Relaxed structures: P3221 SiO2(10-10) on Fm-3m Li2O(111)

2 cells of SiO2(10-10) on 6 of Li2O(111), with [0001] along [1-21]; the film is strained by +3.9% and −0.7% in the plane and −0.9% along its normal. The learned potential PET-MAD placed the film on the substrate, for up to three pairs of terminations. DFT then relaxed up to 6 Å on each side of the interface, with the rest of the substrate held and the rest of the film rigid, and the same atoms of each slab alone.

The interface (84 Li, 102 O and 30 Si atoms), relaxed in r2SCAN+rVV10:
216
Lattice="0 5.5906 0 -9.6832 0 0 0 0 53.76" pbc="T T F"
Li -9.681 1.861 7.246
Li -6.454 1.861 7.246
Li -3.226 1.861 7.246
Li -8.067 4.657 7.246
Li -4.84 4.657 7.246
Li -1.612 4.657 7.246
O -8.067 2.794 7.873
O -4.839 2.794 7.873
O -1.611 2.794 7.873
O -9.681 5.589 7.873
O -6.453 5.589 7.873
O -3.225 5.589 7.873
Li -8.065 0.932 8.531
Li -4.837 0.932 8.531
Li -1.61 0.932 8.531
Li -9.679 3.727 8.531
Li -6.451 3.727 8.531
Li -3.223 3.727 8.531
Li -8.069 2.793 9.843
Li -4.841 2.793 9.843
Li -1.614 2.793 9.843
Li -6.455 5.588 9.843
Li -3.227 5.588 9.843
Li 0 5.588 9.843
O -8.065 0.931 10.5
O -4.837 0.931 10.5
O -1.609 0.931 10.5
O -9.678 3.726 10.5
O -6.451 3.726 10.5
O -3.223 3.726 10.5
Li -9.682 1.862 11.147
Li -6.454 1.862 11.147
Li -3.227 1.862 11.147
Li -8.068 4.657 11.147
Li -4.84 4.657 11.147
Li -1.613 4.657 11.147
Li -8.069 0.932 12.452
Li -4.842 0.932 12.452
Li -1.614 0.932 12.452
Li -6.455 3.727 12.452
Li -3.228 3.727 12.452
Li 0 3.727 12.452
O -6.455 1.864 13.111
O -3.228 1.864 13.111
O 0 1.864 13.111
O -8.069 4.659 13.111
O -4.842 4.659 13.111
O -1.614 4.659 13.111
Li -6.455 0 13.77
Li -3.228 0 13.77
Li 0 0 13.77
Li -8.069 2.795 13.77
Li -4.842 2.795 13.77
Li -1.614 2.795 13.77
Li -6.455 1.864 15.088
Li -3.228 1.864 15.088
Li 0 1.864 15.088
Li -8.069 4.659 15.088
Li -4.842 4.659 15.088
Li -1.614 4.659 15.088
O -6.455 0 15.747
O -3.228 0 15.747
O 0 0 15.747
O -8.069 2.795 15.747
O -4.842 2.795 15.747
O -1.614 2.795 15.747
Li -8.069 0.932 16.406
Li -4.842 0.932 16.406
Li -1.614 0.932 16.406
Li -6.455 3.727 16.406
Li -3.228 3.727 16.406
Li 0 3.727 16.406
Li -6.455 0 17.723
Li -3.228 0 17.723
Li 0 0 17.723
Li -8.069 2.795 17.723
Li -4.842 2.795 17.723
Li -1.614 2.795 17.723
O -8.069 0.932 18.382
O -4.842 0.932 18.382
O -1.614 0.932 18.382
O -6.455 3.727 18.382
O -3.228 3.727 18.382
O 0 3.727 18.382
Li -6.455 1.864 19.041
Li -3.228 1.864 19.041
Li 0 1.864 19.041
Li -8.069 4.659 19.041
Li -4.842 4.659 19.041
Li -1.614 4.659 19.041
Li -6.451 3.683 20.31
Li -3.252 3.666 20.347
Li -1.58 0.934 20.378
Li -8.091 0.971 20.372
Li -4.846 1.021 20.351
Li -9.678 3.724 20.358
O -4.843 4.67 20.926
O -6.466 1.844 21.021
O -3.217 1.833 21.034
O -0.004 1.887 20.995
O -8.03 4.692 20.991
O -1.653 4.652 21.058
Li -6.4 5.536 21.451
Li -3.3 5.546 21.464
Li -1.614 2.79 21.686
Li -8.043 2.908 21.708
Li -9.639 5.547 21.702
Li -4.924 2.948 21.8
Li -9.642 1.835 22.909
Li -6.51 1.864 23.009
Li -3.243 1.999 22.969
Li -1.509 4.575 23.097
Li -8.084 4.758 23.388
O -0.034 0.008 23.585
O -4.91 2.543 23.611
O -8.016 2.841 23.577
O -1.696 2.774 23.673
Li -9.648 3.567 24.394
Li -6.367 3.443 24.545
Li -3.664 3.686 24.479
Li -1.179 0.96 24.601
Li -8.396 1.35 24.759
O -7.059 5.577 24.931
Li -4.491 1.31 25.017
O -2.886 0.012 25.176
Li -1.977 2.608 25.731
O -9.618 2.271 25.858
O -3.783 2.642 26.082
O -5.995 3.93 26.549
Si -7.087 5.146 26.478
O -1.334 4.159 26.747
Si -2.5 5.296 26.718
Si -9.621 3.337 27.044
O -8.459 4.456 27.013
Si -4.586 3.408 27.203
O -6.764 0.826 27.455
O -1.922 1.027 27.478
O -3.737 4.739 27.604
O -4.966 2.494 28.488
O -0.079 2.597 28.492
Si -6.059 1.346 28.827
Si -1.137 1.412 28.846
O -0.419 0.076 29.406
O -5.372 0.043 29.468
O -7.096 1.999 29.893
O -2.197 1.981 29.928
O -8.127 4.342 30.568
O -3.291 4.335 30.564
Si -9.579 5 30.786
Si -4.744 4.996 30.798
Si -7.155 3.14 31.053
Si -2.314 3.14 31.053
O -5.709 3.812 31.294
O -0.867 3.812 31.294
O -9.519 0.618 31.864
O -4.677 0.618 31.864
O -7.673 2.477 32.431
O -2.832 2.477 32.431
Si -8.591 1.275 33.01
Si -3.749 1.275 33.01
O -7.679 0.069 33.59
O -2.837 0.069 33.59
O -9.517 1.935 34.155
O -4.676 1.935 34.155
O -5.71 4.329 34.728
O -0.868 4.329 34.728
Si -7.157 5.002 34.969
Si -2.315 5.002 34.969
Si -9.576 3.14 35.237
Si -4.734 3.14 35.237
O -8.129 3.812 35.478
O -3.288 3.812 35.478
O -7.098 0.618 36.048
O -2.256 0.618 36.048
O -5.253 2.477 36.615
O -0.411 2.477 36.615
Si -6.17 1.275 37.194
Si -1.328 1.275 37.194
O -5.258 0.069 37.774
O -0.417 0.069 37.774
O -7.096 1.935 38.339
O -2.255 1.935 38.339
O -8.13 4.329 38.912
O -3.289 4.329 38.912
Si -9.578 5.002 39.153
Si -4.736 5.002 39.153
Si -7.155 3.14 39.42
Si -2.314 3.14 39.42
O -5.709 3.812 39.662
O -0.867 3.812 39.662
O -9.519 0.618 40.232
O -4.677 0.618 40.232
O -7.682 2.482 40.798
O -2.84 2.482 40.798
Si -8.588 1.272 41.375
Si -3.746 1.272 41.375
O -7.669 0.087 41.975
O -2.827 0.087 41.975
O -9.511 1.897 42.543
O -4.669 1.897 42.543
O -5.725 4.284 43.005
O -0.883 4.284 43.005
Si -7.149 4.967 43.323
Si -2.308 4.967 43.323
Si -9.595 3.134 43.586
Si -4.754 3.134 43.586
O -8.16 3.818 43.833
O -3.318 3.818 43.833
O -6.959 0.53 44.454
O -2.118 0.53 44.454
O -5.342 2.509 44.96
O -0.5 2.509 44.96
Si -5.779 1.034 45.435
Si -0.938 1.034 45.435
O -5.137 0.239 46.543
O -0.295 0.239 46.543

The strained slab of P3221 SiO2(10-10) alone (60 O and 30 Si atoms), relaxed in r2SCAN+rVV10:
90
Lattice="0 5.5906 0 -9.6832 0 0 0 0 34.56" pbc="T T F"
O -9.337 1.825 6.954
O -4.404 1.825 6.977
O -6.241 3.949 7.328
O -1.409 3.991 7.33
Si -4.926 2.987 7.82
Si -0.118 2.999 7.812
Si -7.323 4.83 8.023
Si -2.499 4.868 8.015
O -8.755 4.265 8.163
O -3.923 4.284 8.176
O -7.045 0.558 8.826
O -2.217 0.578 8.84
O -5.397 2.578 9.367
O -0.564 2.593 9.369
Si -6.156 1.311 9.98
Si -1.312 1.321 9.983
O -5.241 0.118 10.573
O -0.395 0.125 10.571
O -7.125 1.922 11.128
O -2.282 1.921 11.134
O -8.133 4.327 11.685
O -3.292 4.327 11.686
Si -9.58 5.008 11.933
Si -4.738 5.007 11.935
Si -7.158 3.139 12.207
Si -2.316 3.139 12.207
O -5.711 3.812 12.448
O -0.87 3.812 12.448
O -9.521 0.618 13.018
O -4.68 0.618 13.018
O -7.676 2.477 13.584
O -2.834 2.477 13.584
Si -8.593 1.275 14.163
Si -3.752 1.275 14.163
O -7.682 0.069 14.744
O -2.84 0.069 14.744
O -9.52 1.934 15.309
O -4.678 1.934 15.309
O -5.712 4.329 15.882
O -0.871 4.329 15.882
Si -7.159 5.001 16.123
Si -2.318 5.001 16.123
Si -9.579 3.139 16.39
Si -4.737 3.139 16.39
O -8.132 3.812 16.631
O -3.291 3.812 16.631
O -7.101 0.618 17.201
O -2.259 0.618 17.201
O -5.255 2.477 17.768
O -0.414 2.477 17.768
Si -6.173 1.275 18.347
Si -1.331 1.275 18.347
O -5.261 0.069 18.927
O -0.419 0.069 18.927
O -7.099 1.934 19.492
O -2.257 1.934 19.492
O -8.133 4.329 20.066
O -3.291 4.329 20.066
Si -9.58 5.001 20.306
Si -4.739 5.001 20.306
Si -7.158 3.139 20.574
Si -2.316 3.139 20.574
O -5.711 3.812 20.815
O -0.87 3.812 20.815
O -9.521 0.618 21.385
O -4.68 0.618 21.385
O -7.685 2.482 21.952
O -2.843 2.482 21.952
Si -8.59 1.272 22.529
Si -3.749 1.272 22.529
O -7.672 0.087 23.128
O -2.83 0.087 23.128
O -9.513 1.896 23.696
O -4.672 1.896 23.696
O -5.728 4.283 24.158
O -0.886 4.283 24.158
Si -7.152 4.966 24.477
Si -2.311 4.966 24.477
Si -9.598 3.134 24.739
Si -4.757 3.134 24.739
O -8.162 3.817 24.987
O -3.321 3.817 24.987
O -6.962 0.53 25.607
O -2.12 0.53 25.607
O -5.345 2.508 26.113
O -0.503 2.508 26.113
Si -5.782 1.034 26.589
Si -0.941 1.034 26.589
O -5.139 0.238 27.697
O -0.298 0.238 27.697
